Relaxed structures from a DFT study of SiH(NMe2)3 adsorbed on Ge(100)-(2×1), with one Cl on each dimer atom

They can include metastable forms and reference structures, such as a clean host or a free molecule. Learned potentials proposed many of the starting structures, and made any amorphous part.

A slab (C6Cl8Ge56H35N3Si), relaxed in r2SCAN+rVV10 with the first 32 atoms held:
109
Lattice="11.3135 0 0 0 11.3135 0 0 0 32" pbc="T T F"
H 3.676 0.848 5.005
H 9.331 0.846 5
H 4.809 1.98 5.005
H 10.467 1.982 5
H 0.846 3.675 5
H 6.505 3.676 5.005
H 1.982 4.811 5
H 7.637 4.809 5.005
H 3.675 6.503 5
H 9.333 6.505 5.005
H 4.811 7.639 5
H 10.465 7.637 5.005
H 0.848 9.333 5.005
H 6.503 9.331 5
H 1.98 10.465 5.005
H 7.639 10.467 5
Ge 2.828 0 5.937
Ge 8.485 0 5.937
Ge 0 2.828 5.937
Ge 5.657 2.828 5.937
Ge 2.828 5.657 5.937
Ge 8.485 5.657 5.937
Ge 0 8.485 5.937
Ge 5.657 8.485 5.937
Ge 1.414 1.414 7.351
Ge 7.071 1.414 7.351
Ge 4.243 4.243 7.351
Ge 9.899 4.243 7.351
Ge 1.414 7.071 7.351
Ge 7.071 7.071 7.351
Ge 4.243 9.899 7.351
Ge 9.899 9.899 7.351
Ge 11.294 0.018 8.757
Ge 2.809 2.848 8.755
Ge 8.504 2.809 8.757
Ge 0.019 5.638 8.759
Ge 5.637 5.676 8.757
Ge 2.848 8.466 8.757
Ge 8.467 8.503 8.757
Ge 5.677 11.294 8.758
Ge 4.241 1.416 10.091
Ge 7.07 4.244 10.092
Ge 9.899 7.072 10.096
Ge 1.414 9.899 10.094
Ge 9.9 1.414 10.241
Ge 1.416 4.241 10.243
Ge 4.242 7.071 10.242
Ge 7.073 9.896 10.242
Ge 2.828 0.002 11.466
Ge 5.655 2.83 11.465
Ge 8.482 5.657 11.468
Ge 0.002 8.485 11.471
Ge 0.001 2.826 11.695
Ge 2.831 5.656 11.697
Ge 5.658 8.482 11.696
Ge 8.488 11.311 11.694
Ge 1.477 1.35 13.012
Ge 7.006 1.473 12.999
Ge 4.309 4.181 13.013
Ge 9.839 4.306 13.002
Ge 7.132 7.007 13.016
Ge 1.35 7.127 13.011
Ge 9.964 9.838 13.012
Ge 4.183 9.964 13.003
Ge 7.97 3.34 14.248
Ge 5.135 0.523 14.262
Ge 3.351 2.308 14.261
Ge 6.188 5.126 14.271
Ge 10.789 6.173 14.268
Ge 9.013 7.96 14.257
Ge 2.314 9.002 14.252
Ge 0.529 10.786 14.267
Cl 5.656 0.003 16.284
Cl 2.823 2.845 16.28
Cl 8.509 2.769 16.254
Cl 5.694 5.624 16.309
Cl 11.243 5.675 16.313
Cl 2.866 8.467 16.266
Cl 8.507 8.489 16.284
Cl 0.032 11.301 16.298
H 0.352 3.528 18.006
H 2.435 5.739 18.099
H 0.848 7.63 18.181
H 10.517 2.233 18.377
H 9.125 4.583 18.411
H 8.564 6.259 18.426
H 0.922 2.015 18.735
C 0.107 2.753 18.732
C 8.642 5.342 19.029
C 2.107 5.492 19.116
H 7.622 4.999 19.244
C 0.498 7.286 19.16
H 10.749 7.519 19.236
H 2.246 4.422 19.271
N 0.712 5.855 19.302
H 2.767 6.026 19.815
H 1.038 7.865 19.925
N 11.231 3.321 20.046
N 9.39 5.547 20.251
Si 11.001 4.983 20.39
H 8.704 7.508 20.68
H 9.886 1.851 20.772
C 10.841 2.331 21.031
H 0.286 1.543 21.109
C 8.789 6.512 21.143
H 7.778 6.2 21.432
H 0.02 5.182 21.829
H 10.731 2.792 22.014
H 9.385 6.613 22.051

A slab (C6Cl8Ge56H35N3Si), relaxed in r2SCAN+rVV10 with the first 32 atoms held:
109
Lattice="11.3135 0 0 0 11.3135 0 0 0 32" pbc="T T F"
H 3.676 0.848 5.005
H 9.331 0.846 5
H 4.809 1.98 5.005
H 10.467 1.982 5
H 0.846 3.675 5
H 6.505 3.676 5.005
H 1.982 4.811 5
H 7.637 4.809 5.005
H 3.675 6.503 5
H 9.333 6.505 5.005
H 4.811 7.639 5
H 10.465 7.637 5.005
H 0.848 9.333 5.005
H 6.503 9.331 5
H 1.98 10.465 5.005
H 7.639 10.467 5
Ge 2.828 0 5.937
Ge 8.485 0 5.937
Ge 0 2.828 5.937
Ge 5.657 2.828 5.937
Ge 2.828 5.657 5.937
Ge 8.485 5.657 5.937
Ge 0 8.485 5.937
Ge 5.657 8.485 5.937
Ge 1.414 1.414 7.351
Ge 7.071 1.414 7.351
Ge 4.243 4.243 7.351
Ge 9.899 4.243 7.351
Ge 1.414 7.071 7.351
Ge 7.071 7.071 7.351
Ge 4.243 9.899 7.351
Ge 9.899 9.899 7.351
Ge 11.294 0.019 8.757
Ge 2.809 2.848 8.757
Ge 8.504 2.81 8.757
Ge 0.019 5.638 8.756
Ge 5.638 5.675 8.758
Ge 2.848 8.465 8.756
Ge 8.466 8.504 8.758
Ge 5.676 11.294 8.756
Ge 4.243 1.413 10.092
Ge 7.071 4.241 10.095
Ge 9.899 7.069 10.094
Ge 1.415 9.897 10.091
Ge 9.898 1.415 10.241
Ge 1.412 4.243 10.241
Ge 4.241 7.07 10.242
Ge 7.07 9.9 10.241
Ge 5.656 2.825 11.469
Ge 8.486 5.655 11.47
Ge 0.002 8.484 11.466
Ge 2.829 11.31 11.463
Ge 8.483 0.001 11.695
Ge 11.31 2.829 11.695
Ge 2.825 5.656 11.695
Ge 5.656 8.486 11.693
Ge 1.474 1.347 13
Ge 7.009 1.476 13.014
Ge 4.301 4.179 13.004
Ge 9.834 4.303 13.015
Ge 7.129 7.008 13.005
Ge 1.35 7.133 13.011
Ge 9.962 9.837 13.002
Ge 4.179 9.96 13.007
Ge 3.348 2.299 14.248
Ge 5.133 0.519 14.262
Ge 7.951 3.358 14.264
Ge 6.168 5.139 14.258
Ge 10.786 6.182 14.263
Ge 9.005 7.966 14.252
Ge 2.304 9.01 14.261
Ge 0.519 10.792 14.259
Cl 5.637 0.013 16.294
Cl 11.308 0.002 16.279
Cl 2.808 2.793 16.273
Cl 8.446 2.86 16.301
Cl 5.658 5.633 16.289
Cl 11.3 5.678 16.293
Cl 2.834 8.496 16.285
Cl 8.489 8.499 16.274
H 2.659 6.122 17.933
H 5.999 8.002 17.877
H 3.48 4.599 18.301
H 6.253 3.99 18.398
H 7.855 6.359 18.372
H 5.168 2.623 18.695
C 2.789 5.343 18.7
H 1.814 4.858 18.844
H 4.506 7.874 18.814
C 5.592 7.797 18.873
C 5.928 3.276 19.151
N 5.978 6.471 19.324
H 6.786 2.641 19.414
C 7.42 6.305 19.378
H 5.958 8.587 19.547
H 7.676 5.337 19.809
N 3.296 5.874 19.945
H 2.26 7.724 19.92
H 7.897 7.087 19.987
N 5.422 3.961 20.321
Si 4.931 5.6 20.386
C 2.426 6.846 20.564
H 1.442 6.41 20.779
H 4.138 2.414 20.997
C 4.963 3.05 21.35
H 2.855 7.194 21.505
H 5.776 2.389 21.675
H 4.998 6.032 21.81
H 4.611 3.603 22.222

A slab (C6Cl8Ge56H35N3Si), relaxed in r2SCAN+rVV10 with the first 32 atoms held:
109
Lattice="11.3135 0 0 0 11.3135 0 0 0 32" pbc="T T F"
H 3.676 0.848 5.005
H 9.331 0.846 5
H 4.809 1.98 5.005
H 10.467 1.982 5
H 0.846 3.675 5
H 6.505 3.676 5.005
H 1.982 4.811 5
H 7.637 4.809 5.005
H 3.675 6.503 5
H 9.333 6.505 5.005
H 4.811 7.639 5
H 10.465 7.637 5.005
H 0.848 9.333 5.005
H 6.503 9.331 5
H 1.98 10.465 5.005
H 7.639 10.467 5
Ge 2.828 0 5.937
Ge 8.485 0 5.937
Ge 0 2.828 5.937
Ge 5.657 2.828 5.937
Ge 2.828 5.657 5.937
Ge 8.485 5.657 5.937
Ge 0 8.485 5.937
Ge 5.657 8.485 5.937
Ge 1.414 1.414 7.351
Ge 7.071 1.414 7.351
Ge 4.243 4.243 7.351
Ge 9.899 4.243 7.351
Ge 1.414 7.071 7.351
Ge 7.071 7.071 7.351
Ge 4.243 9.899 7.351
Ge 9.899 9.899 7.351
Ge 11.293 0.019 8.758
Ge 2.81 2.848 8.756
Ge 8.504 2.81 8.757
Ge 0.019 5.637 8.758
Ge 5.637 5.676 8.759
Ge 2.848 8.466 8.756
Ge 8.466 8.504 8.757
Ge 5.676 11.294 8.757
Ge 4.243 1.415 10.092
Ge 7.07 4.241 10.095
Ge 9.899 7.07 10.094
Ge 1.416 9.9 10.092
Ge 9.899 1.417 10.242
Ge 1.415 4.241 10.242
Ge 4.24 7.071 10.242
Ge 7.073 9.898 10.241
Ge 2.827 0.004 11.466
Ge 5.657 2.825 11.47
Ge 8.484 5.657 11.469
Ge 0.004 8.483 11.465
Ge 8.486 0.001 11.694
Ge 0.001 2.828 11.698
Ge 2.826 5.654 11.696
Ge 5.656 8.486 11.692
Ge 1.476 1.349 13.014
Ge 7.008 1.472 13.013
Ge 4.306 4.18 13.008
Ge 9.837 4.306 13.01
Ge 7.125 7.006 13.007
Ge 1.35 7.131 13.011
Ge 9.969 9.842 13.001
Ge 4.18 9.964 13.001
Ge 8.998 7.976 14.243
Ge 5.13 0.52 14.265
Ge 3.351 2.308 14.261
Ge 7.961 3.351 14.256
Ge 6.179 5.13 14.266
Ge 10.777 6.19 14.26
Ge 2.319 8.999 14.258
Ge 0.531 10.781 14.268
Cl 2.829 2.846 16.282
Cl 8.475 2.837 16.285
Cl 5.703 5.609 16.309
Cl 11.257 5.697 16.303
Cl 2.904 8.449 16.255
Cl 8.472 8.542 16.254
Cl 0.018 11.293 16.296
Cl 5.627 11.306 16.293
H 2.398 5.839 17.763
H 5.56 8.216 18.018
H 7.583 6.98 18.423
H 3.861 5.126 18.453
H 7.684 5.247 18.745
C 2.986 5.73 18.683
H 1.525 7.917 18.732
H 6.094 10.183 19.134
C 7.379 6.212 19.169
N 3.376 7.023 19.212
Si 4.994 7.598 19.246
H 2.367 5.181 19.407
N 5.971 6.2 19.511
C 2.227 7.833 19.571
H 2.541 8.836 19.854
H 8.012 6.407 20.047
H 5.848 4.182 20.096
C 5.742 10.125 20.165
H 5.082 10.984 20.346
H 1.679 7.388 20.414
N 5.05 8.876 20.389
C 5.652 5.186 20.494
H 4.6 5.241 20.776
H 6.612 10.233 20.828
H 6.255 5.302 21.406
C 4.585 8.711 21.748
H 4.075 7.753 21.862
H 3.875 9.502 22.027
H 5.414 8.744 22.469

A slab (C6Cl8Ge56H35N3Si), relaxed in r2SCAN+rVV10 with the first 32 atoms held:
109
Lattice="11.3135 0 0 0 11.3135 0 0 0 32" pbc="T T F"
H 3.676 0.848 5.005
H 9.331 0.846 5
H 4.809 1.98 5.005
H 10.467 1.982 5
H 0.846 3.675 5
H 6.505 3.676 5.005
H 1.982 4.811 5
H 7.637 4.809 5.005
H 3.675 6.503 5
H 9.333 6.505 5.005
H 4.811 7.639 5
H 10.465 7.637 5.005
H 0.848 9.333 5.005
H 6.503 9.331 5
H 1.98 10.465 5.005
H 7.639 10.467 5
Ge 2.828 0 5.937
Ge 8.485 0 5.937
Ge 0 2.828 5.937
Ge 5.657 2.828 5.937
Ge 2.828 5.657 5.937
Ge 8.485 5.657 5.937
Ge 0 8.485 5.937
Ge 5.657 8.485 5.937
Ge 1.414 1.414 7.351
Ge 7.071 1.414 7.351
Ge 4.243 4.243 7.351
Ge 9.899 4.243 7.351
Ge 1.414 7.071 7.351
Ge 7.071 7.071 7.351
Ge 4.243 9.899 7.351
Ge 9.899 9.899 7.351
Ge 11.293 0.02 8.755
Ge 2.808 2.849 8.756
Ge 8.504 2.81 8.759
Ge 0.019 5.638 8.757
Ge 5.638 5.676 8.757
Ge 2.848 8.466 8.758
Ge 8.466 8.504 8.757
Ge 5.676 11.295 8.757
Ge 4.241 1.415 10.092
Ge 7.07 4.244 10.096
Ge 9.899 7.071 10.094
Ge 1.411 9.901 10.091
Ge 9.9 1.413 10.243
Ge 1.413 4.243 10.242
Ge 4.244 7.068 10.242
Ge 7.071 9.9 10.241
Ge 2.824 0.002 11.464
Ge 5.652 2.83 11.468
Ge 8.486 5.657 11.47
Ge 11.312 8.488 11.467
Ge 0.001 2.828 11.697
Ge 2.828 5.655 11.696
Ge 5.658 8.484 11.693
Ge 8.485 11.312 11.695
Ge 1.479 1.354 13.013
Ge 7.009 1.479 13.002
Ge 4.301 4.18 13.015
Ge 9.833 4.299 13.011
Ge 7.135 7.011 13.011
Ge 1.353 7.136 13.004
Ge 9.961 9.836 13.012
Ge 4.175 9.959 12.998
Ge 5.139 0.511 14.246
Ge 3.358 2.299 14.27
Ge 7.957 3.347 14.268
Ge 6.182 5.135 14.255
Ge 10.797 6.174 14.253
Ge 9.012 7.958 14.268
Ge 2.304 9.009 14.263
Ge 0.52 10.795 14.263
Cl 11.302 0.019 16.281
Cl 2.863 2.798 16.307
Cl 8.405 2.856 16.315
Cl 0.035 5.639 16.266
Cl 5.674 5.669 16.28
Cl 2.825 8.488 16.285
Cl 8.515 8.473 16.3
Cl 5.677 11.25 16.251
H 8.842 0.75 18.026
H 10.882 2.979 18.151
H 9.277 4.856 18.164
H 6.232 1.775 18.382
H 5.653 3.445 18.362
H 7.682 10.768 18.36
C 8.569 11.294 18.747
H 9.385 10.559 18.791
C 5.735 2.539 18.982
C 8.894 4.52 19.133
H 4.716 2.19 19.194
C 10.526 2.745 19.163
H 7.827 4.738 19.166
H 10.675 1.68 19.34
N 9.123 3.093 19.301
H 11.159 3.3 19.872
H 9.396 5.115 19.911
N 8.323 0.559 20.048
N 6.47 2.775 20.206
Si 8.082 2.223 20.376
H 5.767 4.74 20.588
H 6.954 10.406 20.733
C 7.897 10.891 21.025
C 5.854 3.754 21.072
H 8.654 10.106 21.14
H 4.841 3.441 21.357
H 8.388 2.437 21.819
H 7.746 0.047 21.998
H 6.439 3.877 21.984
